Relaxed structures: K0.5Ag0.5NbO3/NaTa0.25Nb0.75O3 on SrTiO3(001)

Each layer is strained to the substrate's lattice, and an alloy is one ordered cell. In a superlattice, the layers' middles were held while the interfaces relaxed.

Bulk NaTa0.25Nb0.75O3, strained in its (001) plane, started from a⁻a⁻c⁻ tilts (NaTa0.25Nb0.75O3), relaxed in r2SCAN:
{"group": "P-1", "cell": {"a": 5.524, "b": 5.524, "c": 7.761, "alpha": 90.0, "beta": 90.0, "gamma": 90.0}, "sites": [["Na", "2i", 0.0046, 0.4777, 0.2504], ["Na", "2i", 0.4957, 0.9774, 0.2504], ["Nb", "1b", 0, 0, 0.5], ["Nb", "1e", 0.5, 0.5, 0], ["Nb", "1h", 0.5, 0.5, 0.5], ["O", "2i", 0.0699, 0.9874, 0.7501], ["O", "2i", 0.2164, 0.7168, 0.4644], ["O", "2i", 0.2171, 0.7178, 0.0358], ["O", "2i", 0.2825, 0.2175, 0.0357], ["O", "2i", 0.2836, 0.2168, 0.4644], ["O", "2i", 0.4301, 0.4874, 0.75], ["Ta", "1a", 0, 0, 0]]}

A superlattice of the two layers (6 Ag, 5 K, 13 Na, 21 Nb, 72 O and 3 Ta atoms), relaxed in r2SCAN:
120
Lattice="5.524 0 0 0 5.524 0 0.0006 -0.0004 47.2165" pbc="T T T"
O 3.945 1.15 0.004
Nb 2.81 2.84 0.01
O 4.378 3.895 0.286
O 0.129 0.171 1.999
Ag 0.032 2.721 2.023
O 2.533 2.669 1.999
K 2.79 5.482 1.992
O 4.258 4.033 3.792
O 3.999 1.27 3.972
Nb 2.736 2.682 4.006
O 1.537 4.324 4.007
Nb 0.006 5.435 3.992
O 1.207 1.558 4.233
K 2.739 0.015 6.001
Ag 5.479 2.76 6.013
O 2.932 2.863 6
O 5.414 5.364 5.997
O 1.241 1.521 7.79
Nb 0 0 7.999
O 4.002 1.24 7.999
Nb 2.762 2.762 7.999
O 1.522 4.284 7.999
O 4.283 4.003 8.207
O 0.103 0.171 9.998
Ag 0.02 2.742 9.998
O 2.591 2.659 9.998
K 2.79 5.496 9.998
O 4.283 4.003 11.789
Nb 0 0 11.998
O 4.002 1.24 11.998
Nb 2.762 2.762 11.998
O 1.522 4.284 11.998
O 1.241 1.521 12.207
K 2.734 0.028 13.998
Ag 5.504 2.782 13.998
O 2.933 2.865 13.998
O 5.421 5.353 13.998
O 1.212 1.559 15.77
O 4.005 1.275 16.019
Nb 2.744 2.691 15.992
O 1.537 4.325 15.997
Nb 0.009 5.444 16.011
O 4.259 4.038 16.209
O 0.123 0.179 18.004
Ag 0.039 2.725 17.979
O 2.545 2.669 18.002
K 2.787 5.493 18.005
O 4.369 3.914 19.695
Nb 5.513 0.093 20.017
O 3.937 1.146 20.008
Nb 2.806 2.849 19.991
O 1.59 4.305 20.127
O 1.247 1.501 20.249
Na 2.773 0.052 21.959
Ag 0.011 2.813 21.954
O 3.074 2.853 21.966
O 5.261 5.341 21.97
O 1.189 1.602 23.644
O 1.66 4.413 23.782
Nb 2.765 2.681 23.924
Ta 0.04 5.419 23.935
O 3.957 1.19 24.097
O 4.368 3.96 24.261
Na 2.841 5.336 25.843
O 0.34 0.145 25.874
Na 0.045 2.607 25.866
O 2.402 2.787 25.864
O 4.352 3.913 27.524
O 3.891 1.131 27.568
Nb 0.137 0.03 27.842
Nb 2.907 2.729 27.785
O 1.141 1.606 28.104
O 1.582 4.353 28.053
Na 2.789 0.103 29.758
O 3.136 2.705 29.752
Na 0.066 2.92 29.771
O 5.142 5.432 29.756
O 1.2 1.558 31.418
O 1.56 4.321 31.418
Ta 0 0 31.696
Nb 2.762 2.762 31.696
O 3.965 1.202 31.974
O 4.324 3.966 31.975
O 0.388 0.069 33.635
Na 5.498 2.638 33.64
O 2.375 2.831 33.636
Na 2.787 5.399 33.639
O 3.959 1.198 35.299
O 4.328 3.961 35.299
Nb 0 0 35.576
Nb 2.762 2.762 35.576
O 1.197 1.563 35.854
O 1.566 4.325 35.854
Na 2.738 0.125 37.513
O 3.15 2.692 37.517
Na 0.026 2.886 37.513
O 5.137 5.454 37.517
O 1.178 1.595 39.165
O 1.588 4.36 39.193
Nb 2.741 2.669 39.456
Ta 0.011 5.438 39.458
O 3.942 1.193 39.724
O 4.352 3.958 39.745
O 0.378 0.15 41.386
Na 5.478 2.539 41.387
O 2.389 2.831 41.396
Na 2.805 5.295 41.403
O 4.397 3.937 43.018
O 3.926 1.179 43.127
Nb 2.723 2.632 43.338
Nb 0.035 5.378 43.315
O 1.651 4.411 43.524
O 1.159 1.631 43.641
Na 2.787 0.041 45.287
O 3.103 2.836 45.27
Na 5.516 2.857 45.333
O 5.232 5.345 45.271
O 1.241 1.502 46.943
O 1.575 4.285 47.058
Nb 0.002 0.095 47.206
